Relaxed structures from a DFT study of the ligand transfer F* + AlCl(CH3)2 → Cl* + AlF(CH3)2, which hands Cl to a top Al atom (originally bonded to 2 O and 2 F) on amorphous Al2O3 with 7.2 F per nm²

They can include metastable forms and reference structures, such as a clean host or a free molecule. Learned potentials proposed many of the starting structures, and made any amorphous part.

A slab (Al36F8H6O53), relaxed in r2SCAN+rVV10 with the first 52 atoms held:
103
Lattice="10.3634 0 0 -0.0736 10.699 0 0 0 27.5" pbc="T T F"
H 0.559 4.656 6
H 9.607 0.713 6.199
H 5.632 10.403 6.731
O 0.467 5.129 6.829
O 9.748 10.666 6.761
H 9.216 6.821 7.071
O 5.081 10.394 7.52
H 5.85 3.325 7.611
H 1.074 0.032 7.696
O 8.667 6.339 7.703
O 9.895 2.857 7.856
O 7.309 9.059 7.923
O 7.394 1.112 8.008
O 5.21 2.731 8.013
O 2.407 3.369 8.13
Al 9.449 4.684 8.081
Al 1.776 5.05 8.104
O 2.843 6.349 8.106
Al 8.641 10.293 8.097
O 1.708 0.529 8.281
Al 1.059 2.227 8.485
Al 5.694 1.061 8.626
O 7.882 4.029 8.639
O 9.609 8.793 8.656
Al 8.473 2.212 8.85
Al 5.698 9.097 8.78
Al 8.071 7.672 8.858
O 3.776 9.044 9.201
Al 3.864 3.176 9.336
O 0.419 4.942 9.326
O 9.387 0.712 9.424
Al 3.141 7.388 9.432
O 4.031 1.361 9.509
O 6.329 7.542 9.528
Al 2.936 10.63 9.5
O 5.972 10.427 9.972
Al 6.879 4.149 10.114
O 0.801 2.328 10.245
O 5.134 4.168 10.174
Al 10.305 8.272 10.16
O 1.593 7.613 10.329
O 9.011 7.104 10.36
O 7.605 2.534 10.503
O 2.728 4.054 10.619
Al 0.226 0.58 10.739
O 4.096 6.629 10.674
Al 0.954 4.024 10.781
O 1.936 10.629 10.955
O 7.274 5.504 11.122
Al 5.875 6.843 11.183
O 9.971 9.604 11.252
Al 4.009 4.947 11.604
Al 5.907 10.125 11.65
Al 8.89 5.892 11.679
O 10.034 4.494 11.903
Al 1.989 7.335 12.037
Al 8.093 1.86 12.082
O 9.794 1.279 12.245
O 6.335 8.456 12.197
O 2.368 5.736 12.419
O 6.952 0.589 12.543
O 5.287 5.87 12.578
O 4.434 10.581 12.575
O 0.32 7.495 12.704
Al 2.587 10.453 12.691
Al 10.046 9.175 12.932
O 2.828 8.538 13.037
O 8.031 3.183 13.238
O 3.721 3.943 13.182
O 2.309 1.519 13.271
O 8.702 5.898 13.499
O 0.948 10.202 13.549
Al 0.541 1.226 13.692
Al 9.628 4.151 13.745
Al 5.521 0.527 13.94
Al 7.025 8.545 13.895
O 8.765 8.595 13.922
Al 2.43 4.945 14.033
O 5.482 2.272 14.12
Al 3.629 2.438 14.098
Al 5.192 5.904 14.29
Al 10.151 6.817 14.323
O 0.677 5.24 14.383
O 0.003 2.656 14.546
Al 6.93 3.132 14.65
O 6.489 7.11 14.749
Al 2.874 7.921 14.714
O 3.509 6.26 14.796
O 6.536 10.065 14.77
F 9.487 0.291 14.964
F 3.982 0.736 14.951
O 6.233 4.71 15.066
Al 7.718 5.789 15.087
F 1.164 7.737 15.169
F 2.713 3.476 15.26
O 8.639 4.272 15.445
Al 7.921 0.131 15.731
O 7.707 1.895 15.75
F 3.721 8.913 15.706
F 9.068 6.775 15.788
Al 9.309 2.739 15.993
F 8.045 10.022 17.141
F 10.008 2.405 17.434

A slab (Al37C2ClF8H12O53), relaxed in r2SCAN+rVV10 with the first 52 atoms held:
113
Lattice="10.3634 0 0 -0.0736 10.699 0 0 0 27.5" pbc="T T F"
H 0.559 4.656 6
H 9.607 0.713 6.199
H 5.632 10.403 6.731
O 0.467 5.129 6.829
O 9.748 10.666 6.761
H 9.216 6.821 7.071
O 5.081 10.394 7.52
H 5.85 3.325 7.611
H 1.074 0.032 7.696
O 8.667 6.339 7.703
O 9.895 2.857 7.856
O 7.309 9.059 7.923
O 7.394 1.112 8.008
O 5.21 2.731 8.013
O 2.407 3.369 8.13
Al 9.449 4.684 8.081
Al 1.776 5.05 8.104
O 2.843 6.349 8.106
Al 8.641 10.293 8.097
O 1.708 0.529 8.281
Al 1.059 2.227 8.485
Al 5.694 1.061 8.626
O 7.882 4.029 8.639
O 9.609 8.793 8.656
Al 8.473 2.212 8.85
Al 5.698 9.097 8.78
Al 8.071 7.672 8.858
O 3.776 9.044 9.201
Al 3.864 3.176 9.336
O 0.419 4.942 9.326
O 9.387 0.712 9.424
Al 3.141 7.388 9.432
O 4.031 1.361 9.509
O 6.329 7.542 9.528
Al 2.936 10.63 9.5
O 5.972 10.427 9.972
Al 6.879 4.149 10.114
O 0.801 2.328 10.245
O 5.134 4.168 10.174
Al 10.305 8.272 10.16
O 1.593 7.613 10.329
O 9.011 7.104 10.36
O 7.605 2.534 10.503
O 2.728 4.054 10.619
Al 0.226 0.58 10.739
O 4.096 6.629 10.674
Al 0.954 4.024 10.781
O 1.936 10.629 10.955
O 7.274 5.504 11.122
Al 5.875 6.843 11.183
O 9.971 9.604 11.252
Al 4.009 4.947 11.604
Al 8.878 5.882 11.705
Al 5.919 10.159 11.655
O 10.053 4.511 11.903
Al 8.112 1.866 12.076
Al 1.973 7.372 12.053
O 6.332 8.463 12.162
O 9.807 1.25 12.27
O 2.366 5.78 12.449
O 6.983 0.593 12.564
O 5.296 5.863 12.565
O 4.448 10.605 12.579
Al 2.616 10.458 12.678
O 0.288 7.583 12.802
O 2.866 8.55 13.024
Al 10.031 9.263 12.951
O 3.73 3.932 13.14
O 2.359 1.531 13.238
O 8.052 3.222 13.185
O 8.79 5.923 13.54
O 0.987 10.217 13.539
Al 0.626 1.249 13.685
Al 9.624 4.15 13.75
Al 6.937 8.571 13.856
Al 5.497 0.533 13.987
Al 2.515 4.936 14.039
O 8.608 9.222 13.969
O 5.496 2.281 14.106
Al 3.665 2.447 14.084
Al 5.302 5.88 14.277
Al -0.031 6.679 14.335
O 0.772 5.143 14.405
O 0.052 2.674 14.483
Al 6.983 3.109 14.612
O 6.585 7.098 14.687
Al 2.996 7.9 14.688
O 3.616 6.241 14.785
O 6.399 10.012 14.78
F 3.963 0.774 14.972
O 6.288 4.676 15.065
F 1.311 7.658 15.173
F 9.875 0.404 15.29
F 2.801 3.479 15.268
Al 8.083 10.588 15.257
Al 7.751 5.793 15.381
O 7.809 1.682 15.478
O 8.674 4.192 15.466
F 9.251 6.917 15.696
F 3.827 8.916 15.668
Al 9.346 2.574 15.914
F 8.178 9.582 16.701
F 9.922 2.334 17.43
Cl 7.214 6.351 17.566
H 5.301 9.277 17.833
Al 7.72 8.576 18.185
H 10.169 7.968 18.528
C 5.998 9.304 18.676
H 6.082 10.347 18.999
C 9.393 8.43 19.144
H 5.533 8.752 19.497
H 9.766 9.41 19.454
H 9.295 7.818 20.044

A slab (Al37C2ClF8H12O53), relaxed in r2SCAN+rVV10 with the first 52 atoms held:
113
Lattice="10.3634 0 0 -0.0736 10.699 0 0 0 27.5" pbc="T T F"
H 0.559 4.656 6
H 9.607 0.713 6.199
H 5.632 10.403 6.731
O 0.467 5.129 6.829
O 9.748 10.666 6.761
H 9.216 6.821 7.071
O 5.081 10.394 7.52
H 5.85 3.325 7.611
H 1.074 0.032 7.696
O 8.667 6.339 7.703
O 9.895 2.857 7.856
O 7.309 9.059 7.923
O 7.394 1.112 8.008
O 5.21 2.731 8.013
O 2.407 3.369 8.13
Al 9.449 4.684 8.081
Al 1.776 5.05 8.104
O 2.843 6.349 8.106
Al 8.641 10.293 8.097
O 1.708 0.529 8.281
Al 1.059 2.227 8.485
Al 5.694 1.061 8.626
O 7.882 4.029 8.639
O 9.609 8.793 8.656
Al 8.473 2.212 8.85
Al 5.698 9.097 8.78
Al 8.071 7.672 8.858
O 3.776 9.044 9.201
Al 3.864 3.176 9.336
O 0.419 4.942 9.326
O 9.387 0.712 9.424
Al 3.141 7.388 9.432
O 4.031 1.361 9.509
O 6.329 7.542 9.528
Al 2.936 10.63 9.5
O 5.972 10.427 9.972
Al 6.879 4.149 10.114
O 0.801 2.328 10.245
O 5.134 4.168 10.174
Al 10.305 8.272 10.16
O 1.593 7.613 10.329
O 9.011 7.104 10.36
O 7.605 2.534 10.503
O 2.728 4.054 10.619
Al 0.226 0.58 10.739
O 4.096 6.629 10.674
Al 0.954 4.024 10.781
O 1.936 10.629 10.955
O 7.274 5.504 11.122
Al 5.875 6.843 11.183
O 9.971 9.604 11.252
Al 4.009 4.947 11.604
Al 8.878 5.88 11.702
Al 5.917 10.158 11.654
O 10.053 4.508 11.902
Al 8.11 1.867 12.077
Al 1.974 7.375 12.053
O 6.331 8.464 12.163
O 9.805 1.251 12.27
O 2.365 5.782 12.45
O 6.98 0.595 12.562
O 5.296 5.862 12.565
O 4.447 10.608 12.576
Al 2.615 10.46 12.679
O 0.288 7.585 12.798
O 2.865 8.553 13.027
Al 10.028 9.265 12.953
O 3.729 3.933 13.14
O 2.357 1.533 13.235
O 8.051 3.222 13.187
O 8.793 5.92 13.535
O 0.985 10.22 13.542
Al 0.625 1.251 13.684
Al 9.623 4.149 13.75
Al 6.937 8.573 13.858
Al 5.5 0.538 13.981
Al 2.516 4.938 14.039
O 8.608 9.224 13.977
O 5.496 2.285 14.107
Al 3.664 2.448 14.084
Al 5.303 5.88 14.277
Al -0.028 6.677 14.326
O 0.772 5.139 14.404
O 0.048 2.671 14.487
Al 6.982 3.112 14.617
O 6.587 7.096 14.681
Al 2.998 7.902 14.691
O 3.618 6.242 14.785
O 6.397 10.015 14.778
F 3.962 0.775 14.966
O 6.287 4.68 15.077
F 1.313 7.654 15.166
F 9.869 0.4 15.305
F 2.801 3.479 15.268
Al 8.076 10.589 15.269
Al 7.752 5.796 15.384
O 7.805 1.684 15.48
O 8.673 4.193 15.467
F 9.252 6.921 15.681
F 3.821 8.917 15.677
Al 9.342 2.573 15.918
F 8.137 9.603 16.73
F 9.913 2.332 17.436
Cl 7.245 6.417 17.565
H 0.375 8.606 17.567
Al 8.263 8.457 18.178
H 0.064 7.086 18.401
C 10.169 8.148 18.38
H 6.008 9.327 18.998
H 0.173 8.588 19.311
C 6.991 9.167 19.449
H 7.321 10.123 19.863
H 6.85 8.482 20.289

A slab (Al37C2ClF8H12O53), relaxed in r2SCAN+rVV10 with the first 52 atoms held:
113
Lattice="10.3634 0 0 -0.0736 10.699 0 0 0 27.5" pbc="T T F"
H 0.559 4.656 6
H 9.607 0.713 6.199
H 5.632 10.403 6.731
O 0.467 5.129 6.829
O 9.748 10.666 6.761
H 9.216 6.821 7.071
O 5.081 10.394 7.52
H 5.85 3.325 7.611
H 1.074 0.032 7.696
O 8.667 6.339 7.703
O 9.895 2.857 7.856
O 7.309 9.059 7.923
O 7.394 1.112 8.008
O 5.21 2.731 8.013
O 2.407 3.369 8.13
Al 9.449 4.684 8.081
Al 1.776 5.05 8.104
O 2.843 6.349 8.106
Al 8.641 10.293 8.097
O 1.708 0.529 8.281
Al 1.059 2.227 8.485
Al 5.694 1.061 8.626
O 7.882 4.029 8.639
O 9.609 8.793 8.656
Al 8.473 2.212 8.85
Al 5.698 9.097 8.78
Al 8.071 7.672 8.858
O 3.776 9.044 9.201
Al 3.864 3.176 9.336
O 0.419 4.942 9.326
O 9.387 0.712 9.424
Al 3.141 7.388 9.432
O 4.031 1.361 9.509
O 6.329 7.542 9.528
Al 2.936 10.63 9.5
O 5.972 10.427 9.972
Al 6.879 4.149 10.114
O 0.801 2.328 10.245
O 5.134 4.168 10.174
Al 10.305 8.272 10.16
O 1.593 7.613 10.329
O 9.011 7.104 10.36
O 7.605 2.534 10.503
O 2.728 4.054 10.619
Al 0.226 0.58 10.739
O 4.096 6.629 10.674
Al 0.954 4.024 10.781
O 1.936 10.629 10.955
O 7.274 5.504 11.122
Al 5.875 6.843 11.183
O 9.971 9.604 11.252
Al 4.009 4.947 11.604
Al 5.934 10.043 11.622
Al 8.881 5.911 11.683
O 10.015 4.517 11.885
Al 1.953 7.319 12.034
Al 8.156 1.863 12.062
O 6.39 8.423 12.221
O 9.83 1.249 12.278
O 2.351 5.718 12.405
O 7.014 0.546 12.475
O 5.282 5.871 12.571
O 4.488 10.559 12.601
O 0.286 7.5 12.678
Al 2.614 10.433 12.692
Al 10.051 9.191 12.924
O 2.823 8.54 12.976
O 7.94 3.141 13.212
O 3.75 4.003 13.307
O 2.466 1.43 13.458
O 8.645 5.905 13.498
O 0.963 10.196 13.511
Al 9.614 4.227 13.732
Al 5.743 0.547 13.751
Al 0.628 1.229 13.785
Al 7.051 8.506 13.965
O 8.81 8.579 13.972
Al 2.361 5.046 14.069
O 5.398 2.119 14.346
Al 3.584 2.55 14.32
O 0.124 2.823 14.335
Al 5.143 5.867 14.283
Al 10.051 6.922 14.341
O 0.616 5.384 14.389
Al 6.968 3.089 14.718
Al 2.825 8.023 14.687
O 3.485 6.378 14.792
O 6.473 7.06 14.772
O 6.429 10.018 14.777
O 6.172 4.652 15.065
Al 7.682 5.696 15.102
F 1.12 7.844 15.152
F 10.134 0.759 15.339
F 2.572 3.726 15.322
O 8.572 4.115 15.381
F 3.567 9.236 15.529
O 7.737 1.735 15.687
Al 9.45 2.464 15.808
F 8.99 6.701 15.822
F 3.477 1.504 15.854
Al 7.266 0.115 16.21
F 8.311 9.791 16.84
F 10.054 2.603 17.337
H 5.067 3.759 17.309
Al 3.7 1.598 17.617
Cl 5.691 0.26 17.746
C 4.334 3.386 18.031
H 3.502 4.097 18.036
H 2.288 10.186 18.052
H 1.385 0.925 18.357
C 2.381 0.491 18.483
H 4.806 3.432 19.016
H 2.558 0.388 19.557

A slab (Al36ClF7H6O53), relaxed in r2SCAN+rVV10 with the first 52 atoms held:
103
Lattice="10.3634 0 0 -0.0736 10.699 0 0 0 27.5" pbc="T T F"
H 0.559 4.656 6
H 9.607 0.713 6.199
H 5.632 10.403 6.731
O 0.467 5.129 6.829
O 9.748 10.666 6.761
H 9.216 6.821 7.071
O 5.081 10.394 7.52
H 5.85 3.325 7.611
H 1.074 0.032 7.696
O 8.667 6.339 7.703
O 9.895 2.857 7.856
O 7.309 9.059 7.923
O 7.394 1.112 8.008
O 5.21 2.731 8.013
O 2.407 3.369 8.13
Al 9.449 4.684 8.081
Al 1.776 5.05 8.104
O 2.843 6.349 8.106
Al 8.641 10.293 8.097
O 1.708 0.529 8.281
Al 1.059 2.227 8.485
Al 5.694 1.061 8.626
O 7.882 4.029 8.639
O 9.609 8.793 8.656
Al 8.473 2.212 8.85
Al 5.698 9.097 8.78
Al 8.071 7.672 8.858
O 3.776 9.044 9.201
Al 3.864 3.176 9.336
O 0.419 4.942 9.326
O 9.387 0.712 9.424
Al 3.141 7.388 9.432
O 4.031 1.361 9.509
O 6.329 7.542 9.528
Al 2.936 10.63 9.5
O 5.972 10.427 9.972
Al 6.879 4.149 10.114
O 0.801 2.328 10.245
O 5.134 4.168 10.174
Al 10.305 8.272 10.16
O 1.593 7.613 10.329
O 9.011 7.104 10.36
O 7.605 2.534 10.503
O 2.728 4.054 10.619
Al 0.226 0.58 10.739
O 4.096 6.629 10.674
Al 0.954 4.024 10.781
O 1.936 10.629 10.955
O 7.274 5.504 11.122
Al 5.875 6.843 11.183
O 9.971 9.604 11.252
Al 4.009 4.947 11.604
Al 5.908 10.122 11.649
Al 8.89 5.891 11.679
O 10.033 4.493 11.903
Al 1.988 7.334 12.038
Al 8.093 1.86 12.081
O 9.795 1.282 12.243
O 6.339 8.455 12.198
O 2.365 5.735 12.417
O 6.952 0.588 12.54
O 5.286 5.871 12.578
O 4.434 10.578 12.574
O 0.319 7.493 12.7
Al 2.589 10.452 12.691
Al 10.048 9.175 12.932
O 2.823 8.539 13.039
O 8.03 3.18 13.239
O 3.721 3.948 13.185
O 2.312 1.522 13.267
O 8.696 5.894 13.498
O 0.946 10.207 13.548
Al 0.545 1.232 13.684
Al 9.625 4.152 13.746
Al 5.524 0.528 13.935
Al 7.029 8.541 13.897
O 8.772 8.576 13.923
Al 2.424 4.947 14.034
O 5.483 2.273 14.117
Al 3.63 2.44 14.099
Al 5.186 5.903 14.29
Al 10.138 6.824 14.322
O 0.671 5.244 14.384
O 0.001 2.654 14.547
Al 6.931 3.132 14.653
O 6.486 7.109 14.75
Al 2.866 7.924 14.719
O 3.503 6.263 14.796
O 6.539 10.065 14.766
F 3.984 0.735 14.948
F 9.465 0.281 14.954
O 6.227 4.709 15.067
Al 7.712 5.786 15.088
F 1.153 7.746 15.169
F 2.709 3.474 15.259
O 8.63 4.265 15.445
Al 7.914 0.125 15.748
F 3.712 8.915 15.711
O 7.702 1.891 15.755
F 9.061 6.764 15.792
Al 9.306 2.735 15.993
F 10.007 2.407 17.435
Cl 8.097 9.789 17.535
